Relaxed point defects in Cu2ZnGeTeSe3 (Cm)

Each is one defect in a periodic cell, named by the atoms that it adds and removes. Nearby atoms may have rearranged, and its site needn't be the most stable one. Unless it was free, the lattice is the bulk crystal's, which may come from another functional.

One Se vacancy (Cu12Ge6Se17Te6Zn6, charge -2), loosely relaxed in r2SCAN+rVV10:
47
Lattice="8.0032 -3.9898 -5.6693 4.0671 -7.9796 5.6591 -8.0906 -3.9898 -5.6557" pbc="T T T"
Zn 1.986 -7.14 -8.819
Se 3.924 -7.899 -7.104
Te -0.033 -7.9 -7.047
Cu 3.459 -14.115 -6.112
Cu 0.006 -10.094 -5.743
Cu 4.037 -9.847 -5.671
Cu 4.014 -6.049 -5.59
Cu -0.082 -5.833 -5.599
Cu -4.152 -6.019 -5.484
Se -2.039 -10.029 -4.451
Se 1.995 -9.945 -4.436
Se 1.974 -14.017 -4.339
Se 5.993 -10.272 -4.346
Se -2.065 -5.974 -4.302
Se 1.961 -5.99 -4.33
Se 5.996 -5.986 -4.276
Se -6.054 -5.293 -4.254
Ge 5.937 -12.451 -3.005
Zn 2.131 -11.939 -2.973
Zn 6.137 -8.195 -2.967
Ge 1.916 -8.003 -2.961
Zn -2.036 -8.064 -2.946
Ge -2.126 -4.047 -2.8
Zn 2.016 -3.974 -2.846
Ge 5.923 -4.007 -2.843
Te -0.027 -12.046 -1.479
Se 4.045 -11.974 -1.468
Se -0.017 -7.972 -1.514
Se 8.078 -7.995 -1.541
Te -4.147 -7.936 -1.481
Te 7.96 -11.951 -1.367
Te 4.009 -8.019 -1.435
Se 3.988 -3.946 -1.351
Te -0.036 -3.972 -1.194
Cu 0.437 -9.929 -0.345
Cu 4.012 -10.091 0.022
Cu 8.061 -9.805 -0.004
Cu 3.996 -5.913 -0.018
Cu -0.003 -6.168 0.072
Cu 0.058 -1.804 0.207
Se 6.036 -9.965 1.29
Se 2.035 -6.228 1.27
Se 2.011 -10.123 1.355
Ge 1.886 -3.84 2.331
Zn 2.027 -8.087 2.733
Ge 5.953 -7.965 2.671
Se 4.035 -8.099 4.135

One Te vacancy (Cu12Ge6Se18Te5Zn6, charge -2), loosely relaxed in r2SCAN+rVV10:
47
Lattice="8.0032 -3.9898 -5.6693 4.0671 -7.9796 5.6591 -8.0906 -3.9898 -5.6557" pbc="T T T"
Zn 2.467 -7.962 -8.81
Ge -1.808 -7.957 -8.259
Se 3.989 -7.856 -7.021
Cu 3.988 -9.82 -5.698
Cu -4.093 -6.194 -5.741
Cu 3.874 -14.005 -5.61
Cu 4.025 -5.946 -5.626
Cu 0.031 -5.686 -5.524
Cu -0.056 -10.473 -5.311
Se -1.894 -6.779 -5.027
Se 5.92 -13.902 -4.358
Se 5.997 -9.989 -4.402
Se 1.989 -9.943 -4.378
Se 1.989 -6.083 -4.394
Se -6.083 -5.974 -4.405
Se 1.881 -14.024 -4.321
Se -2.141 -10.158 -4.329
Se 5.986 -5.844 -4.323
Ge -2.239 -4.201 -3.23
Zn 5.999 -7.892 -3.067
Zn 1.993 -12.013 -2.991
Zn -1.917 -8.02 -3.031
Zn 1.983 -4.066 -2.95
Ge 5.939 -11.918 -2.91
Ge 1.879 -7.992 -2.913
Se 8.011 -7.808 -1.569
Se 3.97 -4.07 -1.612
Se 3.979 -12.018 -1.489
Se -0.034 -7.963 -1.459
Te -0.141 -3.933 -1.484
Te 3.973 -8.021 -1.393
Te -4.019 -7.934 -1.417
Te -0.059 -11.977 -1.331
Te 7.989 -11.823 -1.334
Cu -0.009 -6.004 -0.05
Cu 3.935 -10.142 0.028
Cu -0.039 -9.838 0.049
Cu 7.991 -9.635 -0.008
Cu 3.978 -5.871 -0.05
Cu -0.069 -1.873 0.004
Se 5.989 -9.994 1.27
Se 1.962 -9.863 1.335
Se 1.988 -5.886 1.287
Zn 2.089 -7.899 2.729
Ge 1.984 -3.922 2.71
Ge 5.927 -8.091 2.769
Se 4.037 -7.933 4.248

One Ge vacancy (Cu12Ge5Se18Te6Zn6, charge -4), loosely relaxed in r2SCAN+rVV10:
47
Lattice="8.0032 -3.9898 -5.6693 4.0671 -7.9796 5.6591 -8.0906 -3.9898 -5.6557" pbc="T T T"
Zn 2.155 -8.013 -8.494
Se 4.092 -7.997 -7.202
Te -0.08 -7.954 -7.087
Cu -0.061 -10.067 -5.671
Cu 3.941 -9.794 -5.71
Cu 3.931 -6.197 -5.715
Cu 3.985 -14.094 -5.645
Cu -3.993 -6.129 -5.565
Cu -0.111 -5.888 -5.592
Se 6.004 -5.952 -4.489
Se 1.957 -14.004 -4.35
Se 5.999 -13.94 -4.363
Se -2.066 -10.021 -4.359
Se 1.957 -9.971 -4.36
Se 5.999 -10.019 -4.445
Se -6.077 -6.016 -4.372
Se 1.958 -6.016 -4.37
Se -2.057 -5.865 -4.287
Zn 6.072 -7.964 -3.056
Zn -1.968 -7.855 -3.067
Zn 2.031 -11.973 -2.885
Ge 5.914 -11.958 -2.937
Ge 1.873 -7.967 -2.943
Ge 5.918 -4.048 -2.945
Zn 1.908 -4.003 -2.807
Te -0.26 -3.993 -1.555
Se -0.023 -7.982 -1.479
Se 8.031 -7.969 -1.518
Se 4.008 -3.968 -1.484
Se 4.008 -11.962 -1.418
Te 8.007 -11.982 -1.397
Te -4.06 -7.986 -1.372
Te 4 -7.972 -1.436
Te -0.054 -11.961 -1.298
Cu 0.018 -6 -0.086
Cu 0.049 -1.991 -0.091
Cu 8.036 -9.852 -0.017
Cu 4.009 -5.86 -0.014
Cu 3.962 -10.04 0.057
Cu 0.069 -9.803 0.084
Se 6.037 -9.963 1.277
Se 1.999 -5.958 1.287
Se 2.015 -10.073 1.362
Zn 2.108 -8.079 2.592
Ge 5.994 -8.006 2.734
Ge 1.979 -3.982 2.697
Se 4.069 -7.991 4.179

One Ge vacancy (Cu12Ge5Se18Te6Zn6, charge -2, atomic moments summing to 1.5 μB), relaxed in r2SCAN+rVV10:
47
Lattice="8.0032 -3.9898 -5.6693 4.0671 -7.9796 5.6591 -8.0906 -3.9898 -5.6557" pbc="T T T"
Zn 2.167 -8.011 -8.555
Se 4.104 -8.024 -7.196
Te -0.059 -7.966 -7.085
Cu 3.99 -14.091 -5.658
Cu -0.065 -10.07 -5.668
Cu 3.941 -9.791 -5.679
Cu 3.917 -6.228 -5.717
Cu -3.961 -6.14 -5.582
Cu -0.13 -5.893 -5.619
Se 1.964 -14.008 -4.359
Se 6.013 -13.948 -4.381
Se -2.065 -10.012 -4.36
Se 1.947 -9.969 -4.356
Se 5.993 -10.044 -4.409
Se -6.063 -6.054 -4.392
Se 1.94 -6.033 -4.374
Se 5.977 -5.947 -4.431
Se -2.045 -5.838 -4.262
Zn -1.98 -7.862 -3.067
Zn 6.066 -7.983 -3.017
Zn 2.042 -11.981 -2.891
Ge 5.933 -11.992 -2.928
Ge 1.886 -7.982 -2.935
Zn 1.912 -3.997 -2.884
Ge 5.924 -4.021 -2.94
Se -0.024 -7.95 -1.477
Se 8.03 -7.979 -1.499
Te -0.261 -3.951 -1.546
Se 3.99 -3.969 -1.492
Se 4.026 -11.96 -1.433
Te 8.014 -11.999 -1.383
Te -4.068 -7.973 -1.375
Te 3.988 -7.967 -1.407
Te -0.051 -11.957 -1.307
Cu 0.005 -5.971 -0.087
Cu 0.026 -1.943 -0.052
Cu 3.96 -10.047 0.045
Cu 8.041 -9.864 -0.013
Cu 4.013 -5.847 -0.011
Cu 0.094 -9.789 0.057
Se 6.037 -9.945 1.274
Se 1.99 -5.954 1.268
Se 2.025 -10.071 1.358
Zn 2.092 -8.07 2.597
Ge 5.997 -7.996 2.734
Ge 1.96 -4.004 2.712
Se 4.054 -7.985 4.171

One Ge vacancy (Cu12Ge5Se18Te6Zn6, charge -3, atomic moments summing to 0.8 μB), relaxed in r2SCAN+rVV10:
47
Lattice="8.0032 -3.9898 -5.6693 4.0671 -7.9796 5.6591 -8.0906 -3.9898 -5.6557" pbc="T T T"
Zn 2.186 -8.012 -8.54
Se 4.097 -8.003 -7.151
Te -0.058 -7.954 -7.093
Cu -0.06 -10.062 -5.674
Cu 3.939 -9.82 -5.696
Cu 3.929 -6.177 -5.709
Cu 3.994 -14.093 -5.641
Cu -3.99 -6.138 -5.578
Cu -0.124 -5.89 -5.599
Se 5.995 -5.931 -4.452
Se 1.964 -13.997 -4.355
Se 6.018 -13.94 -4.368
Se -2.063 -10.03 -4.368
Se 1.954 -9.971 -4.363
Se 5.985 -10.038 -4.414
Se -6.077 -6.029 -4.392
Se 1.946 -6.017 -4.381
Se -2.063 -5.863 -4.278
Zn -1.974 -7.871 -3.079
Zn 6.069 -7.969 -3.036
Zn 2.042 -11.974 -2.887
Ge 5.92 -11.977 -2.92
Ge 1.888 -7.973 -2.945
Zn 1.893 -3.988 -2.861
Ge 5.923 -4.018 -2.941
Se -0.018 -7.987 -1.498
Se 8.031 -7.967 -1.511
Te -0.274 -3.998 -1.52
Se 3.989 -3.97 -1.498
Se 4.014 -11.956 -1.416
Te 8.019 -11.971 -1.397
Te -4.062 -7.994 -1.387
Te 3.997 -7.97 -1.426
Te -0.049 -11.958 -1.306
Cu -0.004 -6.029 -0.075
Cu 0.031 -1.979 -0.09
Cu 8.039 -9.849 -0.011
Cu 4.014 -5.853 -0.014
Cu 3.95 -10.038 0.062
Cu 0.096 -9.803 0.078
Se 6.033 -9.952 1.271
Se 1.988 -5.943 1.259
Se 2.024 -10.089 1.395
Zn 2.108 -8.067 2.579
Ge 5.995 -8.003 2.738
Ge 1.966 -3.988 2.703
Se 4.062 -7.979 4.172

One Ge vacancy (Cu12Ge5Se18Te6Zn6, charge -1, atomic moments summing to 0.8 μB), relaxed in r2SCAN+rVV10:
47
Lattice="8.0032 -3.9898 -5.6693 4.0671 -7.9796 5.6591 -8.0906 -3.9898 -5.6557" pbc="T T T"
Zn 2.18 -8.006 -8.586
Se 4.096 -8.018 -7.168
Te -0.053 -7.963 -7.084
Cu 4.004 -14.09 -5.651
Cu -0.065 -10.065 -5.675
Cu 3.931 -9.794 -5.676
Cu 3.921 -6.214 -5.704
Cu -3.959 -6.156 -5.597
Cu -0.135 -5.889 -5.631
Se 1.97 -14.002 -4.365
Se 6.037 -13.943 -4.387
Se -2.06 -10.016 -4.366
Se 1.94 -9.968 -4.357
Se 5.981 -10.048 -4.399
Se -6.063 -6.055 -4.396
Se 1.929 -6.027 -4.378
Se 5.98 -5.931 -4.411
Se -2.049 -5.849 -4.273
Zn -1.993 -7.876 -3.065
Zn 6.064 -7.983 -3.01
Zn 2.052 -11.982 -2.897
Ge 5.948 -11.996 -2.927
Ge 1.886 -7.982 -2.938
Zn 1.895 -3.98 -2.895
Ge 5.924 -4.002 -2.94
Se -0.027 -7.952 -1.482
Se 8.025 -7.976 -1.495
Te -0.291 -3.963 -1.542
Se 3.977 -3.981 -1.495
Se 4.039 -11.957 -1.439
Te 8.029 -11.995 -1.381
Te -4.072 -7.976 -1.379
Te 3.981 -7.962 -1.401
Te -0.039 -11.96 -1.313
Cu -0.014 -5.989 -0.081
Cu 0.019 -1.959 -0.062
Cu 3.943 -10.051 0.041
Cu 8.04 -9.862 -0.01
Cu 4.014 -5.846 0.002
Cu 0.136 -9.794 0.05
Se 6.033 -9.941 1.273
Se 1.978 -5.948 1.25
Se 2.04 -10.085 1.394
Zn 2.102 -8.059 2.602
Ge 5.997 -7.995 2.737
Ge 1.949 -4.007 2.714
Se 4.06 -7.983 4.176

One interstitial Se atom (Cu12Ge6Se19Te6Zn6, charge -2), loosely relaxed in r2SCAN+rVV10:
49
Lattice="8.0032 -3.9898 -5.6693 4.0671 -7.9796 5.6591 -8.0906 -3.9898 -5.6557" pbc="T T T"
Zn 2.035 -8.048 -8.913
Ge -1.936 -8.093 -8.365
Se 4.125 -7.582 -7.865
Te 0.329 -8.05 -6.901
Cu 3.932 -13.966 -5.682
Cu 0.138 -5.864 -5.681
Cu -0.072 -10.19 -5.569
Se 3.109 -8.004 -5.491
Cu -4.066 -6.203 -5.506
Cu 3.75 -10.21 -5.166
Cu 3.822 -5.773 -5.107
Se 6.01 -13.874 -4.537
Se -6.176 -6.162 -4.459
Se -1.942 -6.045 -4.525
Se 5.972 -10.108 -4.363
Se -2.126 -9.94 -4.382
Se 2.026 -14.188 -4.254
Se 6.002 -5.954 -4.26
Se 1.692 -10.483 -4.007
Se 1.763 -5.483 -4.005
Ge 1.977 -7.975 -3.274
Ge -1.899 -3.999 -3.252
Zn 6.054 -8.062 -2.951
Ge 6.016 -12.052 -2.93
Ge -2.069 -11.846 -2.9
Ge 9.889 -8.036 -2.928
Zn -1.942 -7.937 -2.92
Zn 2.021 -12.364 -2.664
Zn 2.044 -3.592 -2.653
Se 0.071 -7.957 -1.586
Se 4.128 -11.989 -1.458
Se 8.005 -8.045 -1.45
Te 3.93 -7.947 -1.492
Te -4.101 -7.849 -1.409
Se 4.111 -3.995 -1.394
Te 8.062 -12.038 -1.309
Te -0.186 -3.866 -1.298
Te -0.132 -12.03 -1.169
Cu 4.25 -10.021 -0.119
Cu 0.119 -9.767 -0.065
Cu -0.062 -6.104 -0.104
Cu 3.924 -5.909 0.015
Cu -0.124 -1.711 0
Cu 8.138 -9.906 0.053
Se 2.224 -9.929 1.077
Se 6.123 -9.792 1.337
Se 1.914 -5.998 1.274
Zn 2.08 -8.046 2.675
Se 4.047 -7.875 4.147

One interstitial Se atom (Cu12Ge6Se19Te6Zn6, charge -1, atomic moments summing to 0.8 μB), loosely relaxed in r2SCAN+rVV10:
49
Lattice="8.0032 -3.9898 -5.6693 4.0671 -7.9796 5.6591 -8.0906 -3.9898 -5.6557" pbc="T T T"
Zn 2.077 -8.017 -8.854
Ge -1.968 -8.081 -8.432
Se 4.154 -7.778 -7.694
Te 0.227 -8.048 -6.956
Cu 3.967 -13.969 -5.7
Cu 0.088 -5.873 -5.693
Cu -0.104 -10.183 -5.607
Cu -4.074 -6.184 -5.521
Se 3.033 -8.056 -5.295
Cu 3.806 -5.824 -5.185
Cu 3.718 -10.274 -5.101
Se 6.031 -13.89 -4.516
Se -1.961 -5.995 -4.509
Se 5.981 -10.111 -4.364
Se -2.13 -9.923 -4.374
Se -6.168 -6.119 -4.448
Se 2.041 -14.177 -4.297
Se 6.009 -5.969 -4.298
Se 1.757 -5.522 -4.051
Se 1.631 -10.462 -4.003
Ge -1.914 -3.945 -3.228
Ge 1.94 -7.973 -3.143
Zn 6.049 -8.059 -2.962
Ge 6.022 -12.055 -2.934
Ge -2.054 -11.843 -2.912
Ge 9.887 -7.999 -2.939
Zn -1.962 -7.905 -2.937
Zn 2.078 -12.372 -2.692
Zn 2.111 -3.6 -2.721
Se 0.031 -7.953 -1.551
Se 4.143 -11.979 -1.457
Se 8.002 -8.038 -1.469
Te 3.941 -7.934 -1.462
Te -4.109 -7.844 -1.408
Se 4.131 -3.985 -1.408
Te -0.109 -3.884 -1.356
Te 8.07 -12.03 -1.346
Te -0.085 -12.029 -1.215
Cu 4.232 -10.022 -0.097
Cu 0.107 -9.792 -0.059
Cu -0.054 -6.082 -0.092
Cu 8.15 -9.903 0.02
Cu 3.933 -5.883 0.022
Cu -0.106 -1.752 -0.03
Se 2.201 -9.908 1.089
Se 6.137 -9.781 1.304
Se 1.923 -5.961 1.276
Zn 2.116 -8.01 2.67
Se 4.076 -7.883 4.149

One interstitial Te atom (Cu12Ge6Se18Te7Zn6, charge -2), loosely relaxed in r2SCAN+rVV10:
49
Lattice="8.0032 -3.9898 -5.6693 4.0671 -7.9796 5.6591 -8.0906 -3.9898 -5.6557" pbc="T T T"
Zn 2.025 -8.109 -8.517
Se 4.051 -8.048 -7.12
Te -0.122 -8.021 -7.02
Cu -0.102 -10.241 -5.76
Cu 4.014 -10.009 -5.837
Cu 4.051 -6.105 -5.788
Cu 0.018 -5.809 -5.736
Cu 3.996 -14.084 -5.639
Cu -4.071 -6.101 -5.641
Se 1.997 -10.108 -4.65
Se 2.076 -5.993 -4.5
Se 6.056 -5.858 -4.516
Se 1.975 -13.976 -4.401
Se -2.012 -5.898 -4.441
Se -1.967 -10.076 -4.298
Se -6.033 -6.093 -4.295
Se 5.923 -14.058 -4.208
Se 5.741 -9.974 -4.214
Ge 0.965 -8.083 -3.665
Zn -1.534 -7.954 -3.179
Zn 6.158 -7.85 -3.162
Zn 2.041 -11.89 -3.016
Ge 5.944 -3.97 -2.968
Ge 5.89 -11.989 -2.894
Zn 2.124 -4.155 -2.908
Ge -2.024 -4.053 -2.876
Ge 10.033 -8.059 -2.797
Se 7.968 -8.076 -1.576
Se 3.968 -11.896 -1.472
Te -3.825 -8.095 -1.526
Te -0.007 -11.966 -1.367
Te 8.029 -11.949 -1.442
Se 4.075 -4.008 -1.436
Te 1.793 -8.238 -1.262
Te 0.038 -4.077 -1.312
Te 4.555 -7.879 -1.233
Se -0.928 -7.872 -0.888
Cu 8.014 -9.878 0.027
Cu 0.126 -1.907 -0.025
Cu 4.1 -10.057 0.054
Cu -0.103 -9.923 0.097
Cu 4.099 -5.792 0.135
Cu -0.187 -5.925 0.363
Se 2.012 -5.941 1.294
Se 2.033 -10.106 1.36
Se 6.083 -10.068 1.408
Zn 2.144 -7.991 2.656
Ge 6.012 -8.039 2.755
Se 4.091 -8.004 4.19

One interstitial Te atom (Cu12Ge6Se18Te7Zn6, charge -1, atomic moments summing to 0.8 μB), loosely relaxed in r2SCAN+rVV10:
49
Lattice="8.0032 -3.9898 -5.6693 4.0671 -7.9796 5.6591 -8.0906 -3.9898 -5.6557" pbc="T T T"
Zn 2.018 -8.103 -8.508
Se 4.047 -8.037 -7.128
Te -0.125 -8.005 -7.019
Cu 4.041 -6.103 -5.787
Cu 0.005 -5.782 -5.765
Cu -0.005 -10.18 -5.683
Cu 4.081 -9.933 -5.734
Cu -4.092 -6.174 -5.669
Cu 4.012 -14.085 -5.632
Se 2.068 -10.02 -4.522
Se 2.053 -5.985 -4.522
Se -2.028 -5.89 -4.475
Se 6.03 -5.879 -4.496
Se 1.989 -13.989 -4.395
Se -1.962 -10.097 -4.318
Se 5.974 -9.967 -4.31
Se -6.051 -6.072 -4.316
Se 5.939 -14.058 -4.199
Ge 0.876 -8.019 -3.676
Zn -1.714 -7.949 -3.188
Zn 6.138 -7.868 -3.135
Zn 2.037 -11.921 -3.019
Ge 5.941 -3.985 -2.966
Ge 5.929 -11.968 -2.921
Zn 2.112 -4.151 -2.935
Ge -2.052 -4.052 -2.904
Ge 9.967 -7.98 -2.799
Se 3.994 -11.877 -1.515
Te -3.952 -8.033 -1.471
Se 7.958 -8.007 -1.529
Se 4.064 -4.081 -1.451
Te 0 -12.013 -1.366
Te 8.028 -11.934 -1.418
Te 0.02 -4.067 -1.354
Te 4.472 -7.981 -1.253
Te 1.699 -8.008 -1.206
Se -1.036 -8.071 -0.909
Cu 8.047 -9.842 0.013
Cu 0.086 -1.918 -0.015
Cu 4.135 -10.128 0.113
Cu -0.032 -9.988 0.131
Cu 0.012 -6.157 0.069
Cu 4.091 -5.869 0.124
Se 2.064 -10.074 1.361
Se 6.127 -10.051 1.409
Se 2.04 -5.895 1.366
Zn 2.142 -7.965 2.705
Ge 6.011 -8.036 2.764
Se 4.1 -8.002 4.208

One interstitial Zn atom (Cu12Ge6Se18Te6Zn7, charge +1, atomic moments summing to 0.7 μB), loosely relaxed in r2SCAN+rVV10:
49
Lattice="8.0032 -3.9898 -5.6693 4.0671 -7.9796 5.6591 -8.0906 -3.9898 -5.6557" pbc="T T T"
Zn 2.004 -8.136 -8.602
Se 3.975 -7.957 -7.156
Te -0.094 -7.954 -7.046
Cu 3.959 -14.12 -5.74
Cu -0.042 -10.047 -5.621
Cu 4.026 -9.762 -5.596
Cu -4.059 -6.137 -5.637
Cu 3.935 -6.111 -5.648
Cu -0.051 -5.861 -5.622
Se 5.995 -5.772 -4.49
Se 1.986 -13.951 -4.413
Se 1.983 -9.919 -4.383
Se -6.071 -6.126 -4.375
Se -2.062 -5.96 -4.365
Se 1.958 -6.044 -4.36
Se -2.032 -9.98 -4.342
Se 5.999 -9.852 -4.275
Ge 5.863 -12.266 -3.208
Zn 6.082 -7.68 -3.075
Zn 2.06 -11.932 -2.962
Ge 1.856 -7.996 -2.925
Zn -1.982 -7.941 -2.892
Ge -2.114 -4.003 -2.937
Zn 2.037 -4.043 -2.914
Ge 5.936 -3.908 -2.949
Se 4.012 -12.001 -1.466
Te 7.94 -12.015 -1.451
Zn 6.021 -9.963 -1.494
Se 8.035 -7.904 -1.493
Se 4.029 -3.997 -1.489
Te -0.02 -12.031 -1.411
Se -0.018 -7.965 -1.41
Te 3.991 -7.887 -1.385
Te -0.061 -3.986 -1.374
Te -4.059 -7.937 -1.303
Cu 0.029 -9.908 -0.056
Cu 4.028 -10.069 0.004
Cu 8.048 -9.837 -0.008
Cu 0.045 -1.86 -0.014
Cu -0.035 -6.066 0.078
Cu 4.052 -5.8 0.082
Se -1.997 -10.327 1.098
Se 2 -10.03 1.269
Se 6.044 -9.947 1.336
Se 2.015 -5.972 1.287
Zn 2.071 -7.999 2.673
Ge 5.981 -7.935 2.745
Ge 1.993 -4.04 2.744
Se 4.04 -8.008 4.125

One interstitial Ge atom (Cu12Ge7Se18Te6Zn6, charge +1, atomic moments summing to 0.7 μB), relaxed in r2SCAN+rVV10:
49
Lattice="8.0032 -3.9898 -5.6693 4.0671 -7.9796 5.6591 -8.0906 -3.9898 -5.6557" pbc="T T T"
Zn 2.003 -7.961 -8.663
Se 3.961 -7.948 -7.183
Te -0.074 -7.982 -7.059
Cu 3.938 -9.805 -5.714
Cu 3.994 -14.064 -5.643
Cu -0.059 -10.07 -5.639
Cu 3.99 -6.174 -5.6
Cu -4.06 -6.088 -5.648
Cu -0.083 -5.923 -5.612
Se 5.971 -9.954 -4.526
Se 1.989 -13.971 -4.364
Se 5.997 -13.912 -4.399
Se -2.055 -9.971 -4.367
Se 1.962 -9.928 -4.404
Se -6.065 -6.01 -4.395
Se 1.956 -6.035 -4.39
Se -2.079 -5.948 -4.351
Se 6.021 -5.876 -4.41
Zn 6.036 -7.886 -3.095
Zn 1.997 -11.932 -2.976
Ge 1.811 -7.986 -2.957
Ge -2.102 -11.856 -2.857
Ge 5.913 -11.937 -2.939
Zn -2.008 -7.951 -2.927
Zn 2.047 -4.082 -2.905
Ge -2.11 -3.986 -2.93
Ge 5.937 -3.954 -2.923
Se -0.054 -7.962 -1.463
Se 8.052 -7.917 -1.513
Se 4.029 -3.966 -1.472
Se 3.874 -12.07 -1.421
Te 8.168 -12.092 -1.382
Te -0.028 -11.947 -1.353
Te -4.075 -7.963 -1.356
Te 3.893 -7.876 -1.413
Te -0.053 -3.942 -1.377
Ge 6.039 -9.925 -1.311
Cu 3.996 -10.097 0.025
Cu 8.085 -9.902 0.015
Cu -0.005 -9.829 0.013
Cu 0.01 -6.068 -0.025
Cu 4.031 -5.79 0.047
Cu 0.032 -1.833 -0.002
Se 2.001 -9.993 1.296
Se 2.004 -5.93 1.263
Se 6.047 -9.928 1.432
Zn 2.188 -7.938 2.663
Ge 1.997 -3.965 2.7
Se 4.069 -7.943 4.203

Se in place of one Cu atom (Cu11Ge6Se19Te6Zn6, charge +1), relaxed in r2SCAN+rVV10:
48
Lattice="8.0032 -3.9898 -5.6693 4.0671 -7.9796 5.6591 -8.0906 -3.9898 -5.6557" pbc="T T T"
Zn 2.018 -8.04 -8.692
Se 3.964 -7.965 -7.184
Te -0.109 -7.922 -7.163
Cu -0.038 -9.996 -5.704
Cu 3.983 -9.753 -5.651
Cu -4.068 -6.135 -5.666
Cu 3.978 -6.109 -5.671
Cu -0.085 -5.904 -5.623
Se 3.785 -13.518 -4.923
Se 6.017 -5.948 -4.466
Se -2.029 -10.092 -4.408
Se 6 -10.037 -4.402
Se 1.959 -9.919 -4.402
Se -6.066 -6.117 -4.392
Se 1.969 -6.038 -4.41
Se -2.085 -6.059 -4.339
Se 1.366 -13.942 -4.189
Zn -1.888 -8.136 -2.956
Ge 1.948 -7.968 -2.97
Zn 6.062 -7.97 -3.036
Ge 5.833 -4.052 -2.963
Zn 2.04 -4.035 -2.951
Ge 6.022 -11.962 -2.913
Zn 2.094 -11.878 -2.893
Ge -2.1 -4.061 -2.939
Se 4.076 -12.021 -1.475
Se 0.054 -7.931 -1.501
Se 8.011 -7.892 -1.537
Te 8.098 -11.983 -1.407
Te 4.006 -8.005 -1.417
Te -4.079 -7.89 -1.354
Se 3.987 -4.055 -1.441
Te -0.05 -3.956 -1.372
Te -0.038 -11.974 -1.336
Cu 7.803 -9.813 -0.253
Cu 4.02 -10.13 -0.059
Cu 0.208 -9.814 -0.105
Cu 0.033 -1.767 -0.091
Cu -0.002 -6.067 0.002
Cu 4.021 -5.923 0.018
Se 5.981 -10.023 1.247
Se 2.085 -10.089 1.284
Se -1.687 -9.911 1.294
Se 2.013 -6.057 1.254
Zn 2.223 -8.07 2.718
Ge 6.024 -8.07 2.683
Ge 1.892 -4.113 2.671
Se 4.184 -7.867 4.125

Se in place of one Zn atom (Cu12Ge6Se19Te6Zn5, charge +2), relaxed in r2SCAN+rVV10:
48
Lattice="8.0032 -3.9898 -5.6693 4.0671 -7.9796 5.6591 -8.0906 -3.9898 -5.6557" pbc="T T T"
Se 2.111 -7.422 -8.543
Te -0.053 -8.008 -6.999
Se 4.143 -8.012 -6.963
Cu 3.861 -14.099 -5.763
Cu 0 -10.158 -5.647
Cu 3.978 -9.93 -5.615
Cu -4.157 -6.191 -5.644
Cu 3.985 -6.101 -5.601
Cu -0.056 -5.902 -5.636
Se 5.879 -13.576 -4.585
Se 1.949 -13.969 -4.361
Se -2.03 -10.025 -4.413
Se 6.003 -9.914 -4.376
Se -6.146 -6.241 -4.431
Se -2.095 -5.96 -4.417
Se 1.964 -6.03 -4.358
Se 6.016 -5.902 -4.39
Se 1.98 -9.969 -4.35
Zn -1.982 -7.986 -3
Ge -2.071 -4.022 -2.965
Zn 2.093 -3.974 -2.963
Ge 5.957 -3.966 -2.974
Zn 2.022 -11.964 -2.893
Ge 5.905 -11.807 -2.903
Ge 1.924 -7.992 -2.927
Zn 6.075 -7.901 -2.943
Te -4.096 -7.978 -1.451
Se -0.022 -7.991 -1.51
Se 8.044 -8.009 -1.49
Se 4.068 -4.031 -1.479
Se 4.004 -11.981 -1.448
Te 7.989 -11.981 -1.377
Te 3.985 -8.003 -1.376
Te -0.013 -4.04 -1.389
Te -0.084 -12.008 -1.335
Cu 0.007 -1.91 -0.053
Cu 4.007 -10.112 0.025
Cu 8.031 -9.866 -0.003
Cu -0.036 -9.847 -0.016
Cu 0.004 -6.154 0.001
Cu 4.027 -5.893 -0.004
Se 2.019 -6.066 1.238
Se 1.975 -10.05 1.277
Se 6.027 -9.942 1.275
Zn 2.061 -8.03 2.693
Ge 5.986 -7.989 2.711
Ge 1.913 -4.109 2.662
Se 4.044 -8.011 4.144

Te in place of one Cu atom (Cu11Ge6Se18Te7Zn6, charge +3), loosely relaxed in r2SCAN+rVV10:
48
Lattice="8.0032 -3.9898 -5.6693 4.0671 -7.9796 5.6591 -8.0906 -3.9898 -5.6557" pbc="T T T"
Zn 2.067 -8.042 -8.503
Se 4.028 -8.039 -7.066
Te -0.096 -7.924 -7.033
Cu -0.05 -10.053 -5.679
Cu 3.97 -6.121 -5.655
Cu 3.978 -9.876 -5.576
Cu -4.052 -6.056 -5.625
Cu -0.048 -5.842 -5.616
Te 4.074 -14.856 -5.527
Se -2.057 -9.978 -4.42
Se 6.008 -9.996 -4.358
Se 1.931 -9.885 -4.37
Se -2.056 -5.951 -4.355
Se 1.972 -5.979 -4.378
Se 5.964 -5.925 -4.384
Se -6.033 -6.022 -4.324
Se 1.781 -13.932 -4.229
Se 6.263 -13.875 -4.212
Zn 6.066 -7.961 -2.959
Zn 2.025 -3.957 -2.956
Zn 2.036 -11.79 -2.855
Zn -2 -7.986 -2.937
Ge 9.925 -8 -2.922
Ge 1.917 -7.917 -2.946
Ge -2.111 -3.999 -2.929
Ge 5.874 -4.024 -2.862
Ge 5.921 -11.862 -2.846
Se -0.014 -7.86 -1.517
Se 8.025 -7.946 -1.484
Se 3.974 -3.925 -1.452
Se 4.009 -11.961 -1.44
Te 8.067 -12.015 -1.415
Te -0.127 -11.928 -1.358
Te 3.977 -7.931 -1.39
Te -4.092 -7.988 -1.305
Te -0.053 -3.926 -1.32
Cu 8.096 -9.863 -0.115
Cu 0.04 -9.742 -0.119
Cu 4.046 -10.051 -0.04
Cu 0.001 -6.06 0.037
Cu 4.049 -5.813 -0.04
Cu 0.022 -1.668 0.109
Se 6.099 -9.991 1.146
Se 2.006 -10.095 1.17
Se 2.044 -5.875 1.216
Zn 1.866 -7.982 2.402
Ge 6.104 -8.022 2.509
Se 4.003 -8.465 3.632
